Relaxed structures: Pnma LaGaO3(110) on P42/m La2Pd2O5(110)

1 cell of LaGaO3(110) on 1 of La2Pd2O5(110), with [001] along [001]; the film is strained by +1.8% and −0.8% in the plane and −0.3% along its normal. The learned potential PET-MAD placed the film on the substrate, for up to three pairs of terminations. DFT then relaxed up to 6 Å on each side of the interface, with the rest of the substrate held and the rest of the film rigid, and the same atoms of each slab alone.

The interface (18 Ga, 38 La, 104 O and 20 Pd atoms), relaxed in r2SCAN+rVV10:
180
Lattice="5.6108 0 0 0 9.4439 0 0 0 57.6" pbc="T T F"
O 1.453 3.623 6.78
O 4.158 3.625 6.781
La 5.61 8.304 6.935
Pd 2.804 5.053 7.174
O 1.409 6.567 7.559
O 4.201 6.567 7.556
La 2.806 1.966 7.809
Pd 0 3.375 8.112
O 1.38 9.398 8.309
O 4.235 9.397 8.318
Pd 5.609 6.077 8.959
La 2.805 7.661 9.27
O 1.378 2.851 9.562
O 4.235 2.854 9.562
Pd 2.804 4.278 9.941
La 0.001 0.751 10.231
O 1.435 5.715 10.38
O 4.174 5.717 10.379
O 1.434 8.496 11.35
O 4.178 8.498 11.351
La -0.001 3.983 11.498
Pd 2.805 0.453 11.878
O 1.36 1.863 12.261
O 4.251 1.863 12.261
La 2.805 6.471 12.487
Pd 0 8.094 12.774
O 1.403 4.722 13.227
O 4.208 4.722 13.227
Pd 0 1.349 13.68
La 2.805 2.973 13.967
O 1.36 7.581 14.193
O 4.251 7.581 14.193
Pd 2.805 8.991 14.577
La 0 5.462 14.976
O 1.445 0.966 15.09
O 4.165 0.966 15.09
O 1.445 3.756 16.086
O 4.165 3.756 16.086
La 0 8.704 16.201
Pd 2.805 5.175 16.599
O 1.36 6.585 16.983
O 4.251 6.585 16.983
La 2.805 1.748 17.209
Pd 0 3.372 17.496
O 1.403 0 17.949
O 4.208 0 17.949
Pd 0 6.072 18.402
La 2.805 7.695 18.689
O 1.36 2.859 18.915
O 4.251 2.859 18.915
Pd 2.805 4.269 19.299
La 0 0.74 19.698
O 1.445 5.688 19.812
O 4.165 5.688 19.812
O 1.445 8.478 20.808
O 4.165 8.478 20.808
La 0 3.982 20.923
Pd 2.805 0.453 21.322
O 1.36 1.863 21.705
O 4.251 1.863 21.705
La 2.805 6.471 21.931
Pd 0 8.094 22.218
O 1.403 4.722 22.671
O 4.208 4.722 22.671
Pd 0 1.349 23.124
La 2.805 2.973 23.411
O 1.36 7.581 23.637
O 4.251 7.581 23.637
Pd 2.805 8.991 24.021
La 0.009 5.452 24.415
O 1.443 0.959 24.534
O 4.167 0.96 24.551
O 1.478 3.727 25.532
O 4.205 3.73 25.541
La 5.597 8.691 25.649
Pd 2.833 5.17 25.992
O 1.405 6.602 26.333
O 4.224 6.623 26.363
La 2.823 1.747 26.656
Pd 0.039 3.356 26.959
O 1.416 9.433 27.387
O 4.178 9.395 27.54
Pd 0.011 6.094 27.718
La 2.708 7.572 28.181
O 1.394 2.851 28.438
O 4.288 2.886 28.36
Pd 2.856 4.306 28.68
La 0.015 0.812 29.073
O 1.444 5.701 29.11
O 4.237 5.777 29.104
O 0.969 8.476 30.317
La 0.114 4.207 30.393
O 4.874 1.886 31.097
O 3.467 4.348 31.163
Ga 0.59 7.564 31.81
Ga 3.365 2.694 32.012
O 0.233 5.801 32.362
O 1.514 3.329 32.551
La 3.398 5.813 32.88
O 4.84 8.316 32.881
O 2.871 1.143 32.993
La 0.437 1.173 33.031
O 1.985 7.817 33.057
O 4.505 3.356 33.42
Ga 3.306 8.963 33.916
Ga 0.549 4.187 33.992
O 2.066 5.16 34.769
O 4.643 0.561 35.054
La 0.517 7.393 35.093
O 1.834 0.042 35.246
O 0.887 2.686 35.199
O 3.676 7.455 35.205
La 3.288 2.636 35.286
O 4.956 5.072 35.329
Ga 3.324 5.831 36.231
Ga 0.511 1.089 36.258
O 1.767 6.751 37.078
O 4.836 2.167 37.293
O 2.917 4.213 37.326
La 3.3 8.906 37.282
O 2.027 1.594 37.445
O 0.112 8.986 37.407
La 0.496 4.295 37.454
O 4.569 6.453 37.658
Ga 3.317 2.665 38.486
Ga 0.512 7.387 38.484
O 2.064 8.319 39.316
La 0.528 1.036 39.519
O 4.604 3.736 39.532
O 3.718 1.113 39.64
O 0.912 5.785 39.56
O 1.802 3.165 39.68
La 3.335 5.869 39.691
O 4.872 8.025 39.894
Ga 0.513 4.237 40.72
Ga 3.318 8.958 40.72
O 1.767 0.452 41.548
La 3.3 2.607 41.752
O 4.836 5.312 41.763
O 2.917 7.358 41.796
O 0.112 2.687 41.877
O 2.027 4.739 41.915
La 0.496 7.439 41.923
O 4.569 0.153 42.128
Ga 0.512 1.088 42.954
Ga 3.317 5.81 42.956
O 2.064 2.02 43.785
La 0.528 4.181 43.989
O 4.604 6.88 44.002
O 0.912 8.93 44.029
O 3.718 4.257 44.11
O 1.802 6.31 44.15
La 3.335 9.014 44.16
O 4.872 1.726 44.364
Ga 3.318 2.659 45.19
Ga 0.513 7.382 45.19
O 1.768 3.581 45.955
La 3.326 5.812 46.172
O 4.787 8.419 46.244
O 2.919 1.037 46.278
La 0.514 1.099 46.326
O 0.129 5.811 46.277
O 1.999 7.916 46.421
O 4.607 3.278 46.593
Ga 0.573 4.232 47.349
Ga 3.273 8.977 47.576
O 2.132 5.145 48.088
O 4.638 0.644 48.409
La 0.461 7.297 48.407
O 1.086 2.685 48.491
O 3.7 7.333 48.631
La 3.481 2.836 48.678
O 1.714 9.44 48.719
O 5.03 4.861 48.804
Ga 0.5 1.14 49.473
Ga 2.957 5.924 49.622
O 1.329 6.512 50.384
O 3.061 4.32 50.58
La 0.579 4.268 50.696
O 5.473 2.095 50.834

The strained slab of Pnma LaGaO3(110) alone (18 Ga, 18 La and 54 O atoms), relaxed in r2SCAN+rVV10:
90
Lattice="5.6108 0 0 0 9.4439 0 0 0 33.6" pbc="T T F"
O 0.748 6.494 6.6
La 0.388 4.287 6.867
O 3.618 4.375 7.138
O 5.121 2.067 7.275
Ga 3.531 2.715 8.091
Ga 0.503 7.369 8.113
O 1.676 3.568 8.755
O 4.9 8.454 8.963
O 2.905 1.19 9.076
La 3.269 5.738 9.065
O 2.001 7.854 9.137
La 0.491 1.221 9.171
O 0.079 5.803 9.163
O 4.525 3.376 9.581
Ga 3.326 8.989 10.055
Ga 0.508 4.24 10.274
O 2.074 5.155 11.039
O 4.641 0.56 11.216
O 0.909 2.654 11.332
La 0.506 7.386 11.283
O 3.696 7.418 11.31
O 1.85 0.027 11.397
La 3.314 2.667 11.471
O 4.908 4.939 11.671
Ga 0.518 1.087 12.431
Ga 3.327 5.823 12.441
O 1.769 6.756 13.271
O 4.838 2.171 13.486
O 2.919 4.218 13.519
La 3.303 8.911 13.475
O 2.029 1.598 13.638
La 0.498 4.299 13.646
O 0.114 8.991 13.6
O 4.571 6.457 13.851
Ga 3.319 2.67 14.679
Ga 0.514 7.391 14.677
O 2.066 8.324 15.508
La 0.53 1.04 15.712
O 4.606 3.74 15.725
O 3.72 1.117 15.833
O 0.914 5.789 15.752
O 1.804 3.17 15.873
La 3.337 5.874 15.883
O 4.874 8.03 16.087
Ga 0.515 4.242 16.913
Ga 3.32 8.963 16.913
O 1.769 0.457 17.741
La 3.303 2.611 17.945
O 4.838 5.316 17.956
O 2.919 7.363 17.989
O 0.114 2.691 18.07
O 2.029 4.743 18.108
La 0.498 7.444 18.116
O 4.571 0.158 18.321
Ga 0.514 1.092 19.147
Ga 3.319 5.814 19.149
O 2.066 2.025 19.978
La 0.53 4.185 20.182
O 4.606 6.885 20.195
O 0.914 8.934 20.222
O 3.72 4.262 20.303
O 1.804 6.314 20.343
La 3.337 9.018 20.353
O 4.874 1.731 20.556
Ga 3.32 2.664 21.382
Ga 0.515 7.387 21.383
O 1.77 3.586 22.147
La 3.328 5.817 22.364
O 4.789 8.423 22.436
O 2.921 1.041 22.471
La 0.517 1.103 22.519
O 0.131 5.815 22.469
O 2.001 7.92 22.614
O 4.61 3.282 22.785
Ga 0.575 4.237 23.542
Ga 3.275 8.982 23.769
O 2.134 5.15 24.281
O 4.64 0.649 24.602
La 0.463 7.301 24.6
O 1.089 2.689 24.684
O 3.702 7.338 24.824
O 1.716 0.001 24.912
La 3.483 2.84 24.871
O 5.033 4.865 24.997
Ga 0.502 1.145 25.666
Ga 2.959 5.928 25.814
O 1.332 6.517 26.576
O 3.063 4.324 26.773
La 0.581 4.273 26.889
O 5.475 2.099 27.027

The interface (18 Ga, 38 La, 104 O and 20 Pd atoms), relaxed in r2SCAN+rVV10:
180
Lattice="5.6108 0 0 0 9.4439 0 0 0 57.6" pbc="T T F"
O 1.453 3.623 6.784
O 4.158 3.625 6.784
La 5.61 8.304 6.938
Pd 2.804 5.053 7.178
O 1.409 6.567 7.563
O 4.201 6.567 7.559
La 2.806 1.966 7.812
Pd 0 3.375 8.115
O 1.38 9.398 8.312
O 4.235 9.397 8.321
Pd 5.609 6.077 8.963
La 2.805 7.661 9.273
O 1.378 2.851 9.565
O 4.235 2.854 9.565
Pd 2.804 4.278 9.944
La 0.001 0.751 10.234
O 1.435 5.715 10.383
O 4.174 5.717 10.382
O 1.434 8.496 11.353
O 4.178 8.498 11.355
La -0.001 3.983 11.501
Pd 2.805 0.453 11.881
O 1.36 1.863 12.264
O 4.251 1.863 12.264
La 2.805 6.471 12.49
Pd 0 8.094 12.777
O 1.403 4.722 13.23
O 4.208 4.722 13.23
Pd 0 1.349 13.683
La 2.805 2.973 13.97
O 1.36 7.581 14.196
O 4.251 7.581 14.196
Pd 2.805 8.991 14.58
La 0 5.462 14.979
O 1.445 0.966 15.093
O 4.165 0.966 15.093
O 1.445 3.756 16.089
O 4.165 3.756 16.089
La 0 8.704 16.204
Pd 2.805 5.175 16.603
O 1.36 6.585 16.986
O 4.251 6.585 16.986
La 2.805 1.748 17.212
Pd 0 3.372 17.499
O 1.403 0 17.952
O 4.208 0 17.952
Pd 0 6.072 18.405
La 2.805 7.695 18.692
O 1.36 2.859 18.918
O 4.251 2.859 18.918
Pd 2.805 4.269 19.302
La 0 0.74 19.701
O 1.445 5.688 19.815
O 4.165 5.688 19.815
O 1.445 8.478 20.811
O 4.165 8.478 20.811
La 0 3.982 20.926
Pd 2.805 0.453 21.325
O 1.36 1.863 21.708
O 4.251 1.863 21.708
La 2.805 6.471 21.934
Pd 0 8.094 22.221
O 1.403 4.722 22.674
O 4.208 4.722 22.674
Pd 0 1.349 23.127
La 2.805 2.973 23.414
O 1.36 7.581 23.64
O 4.251 7.581 23.64
Pd 2.805 8.991 24.024
La 5.61 5.458 24.411
O 1.441 0.957 24.543
O 4.173 0.954 24.544
O 1.447 3.743 25.54
O 4.175 3.744 25.551
La 0.012 8.709 25.68
Pd 2.804 5.176 26.003
O 1.375 6.615 26.338
O 4.215 6.617 26.358
La 2.814 1.747 26.65
Pd 0.018 3.349 26.968
O 4.231 0.001 27.519
O 1.408 9.428 27.507
Pd 5.61 6.064 27.7
La 2.824 7.637 28.156
O 1.431 2.814 28.339
O 4.244 2.803 28.355
Pd 2.853 4.241 28.712
O 1.509 5.73 28.975
La 5.599 0.966 29.118
O 4.208 5.705 29.166
O 1.671 8.28 30.598
La 0.237 6.295 30.737
O 4.592 8.539 30.777
O 1.653 4.351 31.306
O 5.248 1.724 31.504
Ga 3.073 8.199 31.74
Ga 0.496 3.181 32.019
La 0.184 9.289 32.769
O 1.384 6.83 32.997
O 4.128 7.088 33.029
O 5.177 4.436 33.136
O 2.623 9.402 33.131
La 2.825 4.793 33.18
O 1.546 2.519 33.448
Ga 5.61 6.214 34.121
Ga 2.863 1.477 34.282
O 4.562 0.738 34.831
O 1.391 5.222 35.224
La 2.826 7.824 35.151
O 3.334 3.106 35.273
O 0.382 7.821 35.287
La 0.111 3.065 35.392
O 4.197 5.762 35.397
O 1.679 0.822 35.617
Ga 2.889 4.673 36.408
Ga 0.052 9.396 36.37
O 4.13 8.466 37.219
O 1.588 3.606 37.434
La 0.053 6.311 37.423
O 5.28 1.56 37.467
O 2.475 6.231 37.548
La 2.859 1.478 37.595
O 4.39 4.179 37.586
O 1.322 8.764 37.799
Ga 0.07 3.108 38.627
Ga 2.876 7.83 38.625
O 4.428 6.898 39.457
O 1.356 2.037 39.673
La 2.891 4.737 39.66
O 3.275 9.432 39.701
O 4.165 2.608 39.821
O 0.471 4.66 39.782
La 0.087 9.348 39.832
O 1.624 7.191 40.035
Ga 2.876 1.536 40.861
Ga 0.071 6.258 40.861
O 4.13 5.321 41.689
O 1.588 0.461 41.904
La 0.053 3.166 41.893
O 5.28 7.859 41.937
O 2.475 3.086 42.018
O 4.39 1.034 42.056
La 2.859 7.777 42.065
O 1.322 5.619 42.269
Ga 2.876 4.685 43.095
Ga 0.07 9.407 43.097
O 4.428 3.753 43.927
La 2.891 1.592 44.13
O 1.356 8.336 44.143
O 3.275 6.287 44.171
O 0.471 1.516 44.251
La 0.087 6.203 44.302
O 4.165 8.907 44.291
O 1.624 4.046 44.505
Ga 0.071 3.114 45.331
Ga 2.876 7.835 45.331
O 4.164 2.153 46.21
La 0.054 0.031 46.302
O 1.61 6.692 46.304
O 5.282 4.689 46.38
La 2.842 4.61 46.535
O 4.448 7.376 46.5
O 2.47 9.357 46.555
O 1.365 2.426 46.685
Ga 0.133 6.238 47.505
Ga 2.819 1.519 47.654
O 4.364 0.583 48.415
O 3.179 3.189 48.606
O 1.274 5.078 48.596
O 4.176 5.841 48.63
O 0.67 7.765 48.635
La 0.037 3.049 48.681
La 3.038 7.891 48.724
O 1.439 0.981 49.137
Ga 0.063 9.302 49.573
Ga 3.18 4.679 49.805
O 4.812 4.121 50.631
La 0.19 6.184 50.715
O 4.668 8.319 50.692
O 2.459 6.014 50.832

The strained slab of Pnma LaGaO3(110) alone (18 Ga, 18 La and 54 O atoms), relaxed in r2SCAN+rVV10:
90
Lattice="5.6108 0 0 0 9.4439 0 0 0 33.6" pbc="T T F"
La 5.58 6.336 6.921
O 3.301 6.471 6.859
O 1.067 4.212 6.961
O 0.972 8.379 7.036
Ga 2.6 7.831 7.878
Ga 0.085 3.224 8.089
O 4.32 2.106 8.528
La 2.734 4.64 8.932
La 0.107 0.042 8.968
O 5.095 4.759 9.032
O 1.583 6.679 9.043
O 4.47 7.46 9.059
O 2.571 9.339 9.06
O 1.397 2.503 9.243
Ga 2.937 1.556 10.014
Ga 0.015 6.295 10.153
O 4.398 0.656 10.974
O 3.294 3.171 11.095
La 2.912 7.92 11.14
O 1.308 5.145 11.16
O 4.148 5.836 11.344
O 0.478 7.838 11.28
La 0.087 3.054 11.357
O 1.6 0.929 11.459
Ga 2.872 4.697 12.301
Ga 0.084 9.414 12.344
O 4.143 8.467 13.162
O 5.293 1.561 13.41
O 1.601 3.607 13.377
La 0.066 6.312 13.366
La 2.872 1.48 13.537
O 4.403 4.18 13.529
O 2.488 6.232 13.49
O 1.335 8.765 13.742
Ga 0.082 3.109 14.569
Ga 2.888 7.831 14.568
O 4.441 6.899 15.399
O 1.369 2.038 15.616
La 2.904 4.738 15.603
O 3.288 9.433 15.643
O 0.484 4.662 15.724
O 4.178 2.609 15.764
La 0.1 9.349 15.774
O 1.637 7.192 15.977
Ga 2.889 1.537 16.804
Ga 0.083 6.26 16.803
O 4.143 5.322 17.632
O 1.601 0.462 17.847
La 0.066 3.167 17.836
O 5.293 7.86 17.88
O 4.403 1.036 17.999
O 2.488 3.087 17.96
La 2.872 7.779 18.007
O 1.335 5.621 18.212
Ga 2.888 4.686 19.038
Ga 0.082 9.408 19.039
O 4.441 3.754 19.869
La 2.904 1.594 20.073
O 3.288 6.288 20.113
O 1.369 8.338 20.085
O 0.484 1.517 20.194
La 0.1 6.204 20.244
O 4.178 8.908 20.233
O 1.637 4.048 20.447
Ga 0.083 3.115 21.273
Ga 2.889 7.836 21.274
La 0.067 0.032 22.245
O 4.177 2.154 22.152
O 1.623 6.693 22.247
O 5.295 4.69 22.323
O 4.461 7.377 22.443
La 2.855 4.611 22.477
O 2.483 9.359 22.497
O 1.378 2.427 22.627
Ga 0.145 6.239 23.448
Ga 2.831 1.52 23.597
O 4.377 0.584 24.357
O 3.192 3.19 24.549
O 1.287 5.079 24.538
La 0.05 3.05 24.623
O 4.189 5.843 24.573
O 0.683 7.767 24.577
La 3.051 7.893 24.666
O 1.452 0.982 25.079
Ga 0.076 9.303 25.515
Ga 3.193 4.68 25.747
O 4.825 4.122 26.573
O 4.681 8.32 26.635
La 0.203 6.185 26.657
O 2.472 6.015 26.774

The interface (18 Ga, 38 La, 104 O and 20 Pd atoms), relaxed in r2SCAN+rVV10:
180
Lattice="5.6108 0 0 0 9.4439 0 0 0 57.6" pbc="T T F"
O 1.453 3.623 6.826
O 4.158 3.625 6.827
La 5.61 8.304 6.981
Pd 2.804 5.053 7.22
O 1.409 6.567 7.605
O 4.201 6.567 7.601
La 2.806 1.966 7.854
Pd 0 3.375 8.157
O 1.38 9.398 8.354
O 4.235 9.397 8.363
Pd 5.609 6.077 9.005
La 2.805 7.661 9.316
O 1.378 2.851 9.608
O 4.235 2.854 9.607
Pd 2.804 4.278 9.987
La 0.001 0.751 10.277
O 1.435 5.715 10.425
O 4.174 5.717 10.424
O 1.434 8.496 11.396
O 4.178 8.498 11.397
La -0.001 3.983 11.544
Pd 2.805 0.453 11.923
O 1.36 1.863 12.307
O 4.251 1.863 12.307
La 2.805 6.471 12.533
Pd 0 8.094 12.82
O 1.403 4.722 13.273
O 4.208 4.722 13.273
Pd 0 1.349 13.726
La 2.805 2.973 14.013
O 1.36 7.581 14.239
O 4.251 7.581 14.239
Pd 2.805 8.991 14.622
La 0 5.462 15.021
O 1.445 0.966 15.136
O 4.165 0.966 15.136
O 1.445 3.756 16.132
O 4.165 3.756 16.132
La 0 8.704 16.246
Pd 2.805 5.175 16.645
O 1.36 6.585 17.029
O 4.251 6.585 17.029
La 2.805 1.748 17.255
Pd 0 3.372 17.542
O 1.403 0 17.995
O 4.208 0 17.995
Pd 0 6.072 18.448
La 2.805 7.695 18.735
O 1.36 2.859 18.961
O 4.251 2.859 18.961
Pd 2.805 4.269 19.344
La 0 0.74 19.743
O 1.445 5.688 19.858
O 4.165 5.688 19.858
O 1.445 8.478 20.854
O 4.165 8.478 20.854
La 0 3.982 20.968
Pd 2.805 0.453 21.367
O 1.36 1.863 21.751
O 4.251 1.863 21.751
La 2.805 6.471 21.977
Pd 0 8.094 22.264
O 1.403 4.722 22.717
O 4.208 4.722 22.717
Pd 0 1.349 23.17
La 2.805 2.973 23.457
O 1.36 7.581 23.683
O 4.251 7.581 23.683
Pd 2.805 8.991 24.066
La 5.604 5.45 24.462
O 1.443 0.96 24.585
O 4.171 0.956 24.578
O 1.416 3.74 25.601
O 4.147 3.744 25.602
La 0.022 8.706 25.699
Pd 2.783 5.172 26.059
O 1.366 6.618 26.387
O 4.224 6.589 26.399
La 2.797 1.77 26.697
Pd 5.587 3.351 27.034
O 4.255 0.028 27.496
O 1.402 9.434 27.573
Pd 0.009 6.065 27.766
La 2.88 7.639 28.183
O 1.387 2.802 28.375
O 4.19 2.805 28.432
Pd 2.797 4.256 28.795
La 5.594 0.908 29.123
O 1.509 5.858 29.097
O 4.195 5.649 29.185
O 3.994 8.356 30.424
La 0.038 6.415 30.806
O 1.077 8.815 30.844
O 1.236 4.139 31.07
Ga 2.686 8.264 31.655
Ga 0.154 3.196 32.107
O 1.858 6.766 32.54
O 4.421 2.033 32.552
La 2.779 4.625 32.832
La 0.132 9.39 33.037
O 5.191 4.695 33.108
O 4.602 7.331 33.121
O 2.639 9.337 33.187
O 1.499 2.517 33.255
Ga 2.978 1.554 34.04
Ga 0.146 6.261 34.156
O 1.655 5.3 34.902
O 4.398 0.594 35.096
O 3.381 3.143 35.167
La 3.055 7.833 35.182
O 0.656 7.874 35.166
La 0.172 3.109 35.261
O 1.577 1.054 35.4
O 4.479 5.734 35.523
Ga 2.986 4.732 36.306
Ga 0.239 9.407 36.331
O 1.459 3.765 37.151
La 2.993 1.611 37.355
O 2.61 6.303 37.398
O 4.529 8.35 37.366
O 5.415 1.531 37.479
La 0.189 6.222 37.526
O 1.719 8.923 37.518
O 4.262 4.064 37.731
Ga 0.205 3.13 38.556
Ga 3.01 7.852 38.558
O 1.757 2.197 39.388
La 0.221 0.037 39.591
O 0.605 4.732 39.632
O 4.297 6.781 39.604
O 3.411 9.404 39.713
La 3.027 4.647 39.763
O 1.495 7.352 39.752
O 4.564 2.491 39.966
Ga 3.011 1.558 40.792
Ga 0.206 6.279 40.793
O 1.459 0.621 41.621
O 4.529 5.205 41.836
La 2.993 7.91 41.825
O 2.61 3.159 41.868
O 5.415 7.83 41.949
La 0.189 3.077 41.996
O 1.719 5.778 41.988
O 4.262 0.919 42.2
Ga 3.01 4.707 43.028
Ga 0.205 9.429 43.026
O 1.757 8.497 43.858
O 0.605 1.587 44.102
O 4.297 3.636 44.074
La 0.221 6.336 44.061
La 3.027 1.503 44.233
O 1.495 4.207 44.222
O 3.411 6.259 44.183
O 4.564 8.79 44.436
Ga 0.206 3.135 45.263
Ga 3.011 7.857 45.262
O 1.554 6.839 46.083
O 4.497 2.075 46.3
O 5.391 4.696 46.34
O 2.611 0.009 46.392
La 2.973 4.719 46.363
La 0.2 9.419 46.371
O 1.688 2.562 46.469
O 4.38 7.341 46.613
Ga 0.241 6.27 47.405
Ga 2.99 1.545 47.607
O 4.383 0.494 48.447
O 1.488 5.203 48.427
La 0.219 3.151 48.491
O 3.316 3.217 48.535
O 0.802 7.835 48.529
O 4.41 5.815 48.668
La 3.184 7.812 48.737
O 1.469 1.058 48.923
Ga 0.182 9.332 49.536
Ga 3.417 4.611 49.785
O 5.067 4.054 50.559
La 0.389 6.151 50.647
O 4.909 8.293 50.707
O 2.65 5.925 50.793

The strained slab of Pnma LaGaO3(110) alone (18 Ga, 18 La and 54 O atoms), relaxed in r2SCAN+rVV10:
90
Lattice="5.6108 0 0 0 9.4439 0 0 0 33.6" pbc="T T F"
O 3.392 6.58 6.832
O 1.087 4.26 6.878
La 0.056 6.398 6.914
O 1.008 8.476 7.044
Ga 2.652 7.915 7.844
Ga 0.227 3.224 8.057
O 4.549 2.065 8.672
La 2.855 4.733 8.875
O 1.625 6.726 8.935
O 1.634 2.612 9.144
O 5.227 4.723 9.07
O 2.705 9.338 9.072
La 0.209 9.424 9.087
O 4.53 7.379 9.16
Ga 3.037 1.563 9.995
Ga 0.175 6.295 10.18
O 1.628 5.212 10.985
O 4.359 0.56 11.124
La 0.204 3.134 11.226
O 3.415 3.117 11.187
La 3.063 7.849 11.24
O 0.644 7.864 11.247
O 1.55 1.039 11.303
O 4.46 5.729 11.495
Ga 2.991 4.715 12.318
Ga 0.236 9.414 12.342
O 1.471 3.761 13.159
La 3.004 1.607 13.363
O 2.621 6.299 13.407
O 4.54 8.346 13.374
O 5.426 1.527 13.488
La 0.2 6.218 13.535
O 1.731 8.919 13.526
O 4.273 4.06 13.739
Ga 0.216 3.126 14.565
Ga 3.021 7.848 14.567
O 1.768 2.193 15.397
La 0.232 0.033 15.6
O 0.616 4.728 15.641
O 4.308 6.777 15.613
O 3.422 9.4 15.722
La 3.039 4.643 15.772
O 1.506 7.348 15.761
O 4.576 2.487 15.975
Ga 3.022 1.554 16.801
Ga 0.217 6.275 16.801
O 1.471 0.617 17.629
O 4.54 5.201 17.844
La 3.004 7.906 17.833
O 2.621 3.155 17.877
La 0.2 3.073 18.005
O 1.731 5.774 17.996
O 5.426 7.826 17.958
O 4.273 0.915 18.209
Ga 3.021 4.703 19.037
Ga 0.216 9.425 19.035
O 1.768 8.493 19.866
O 0.616 1.583 20.111
O 4.308 3.632 20.083
La 0.232 6.332 20.07
La 3.039 1.499 20.242
O 1.506 4.203 20.231
O 3.422 6.255 20.191
O 4.576 8.786 20.445
Ga 0.217 3.131 21.271
Ga 3.022 7.853 21.271
O 1.565 6.835 22.092
O 4.508 2.071 22.309
O 5.402 4.692 22.349
O 2.622 0.005 22.401
La 2.984 4.715 22.372
La 0.211 9.415 22.379
O 1.7 2.558 22.478
O 4.392 7.337 22.622
Ga 0.252 6.266 23.414
Ga 3.001 1.541 23.616
O 1.499 5.199 24.436
O 4.394 0.49 24.456
La 0.231 3.147 24.5
O 3.327 3.213 24.544
O 0.813 7.831 24.538
O 4.421 5.811 24.676
La 3.196 7.808 24.745
O 1.48 1.054 24.932
Ga 0.194 9.328 25.545
Ga 3.429 4.607 25.793
O 5.078 4.05 26.568
La 0.4 6.147 26.655
O 4.92 8.289 26.716
O 2.661 5.921 26.801
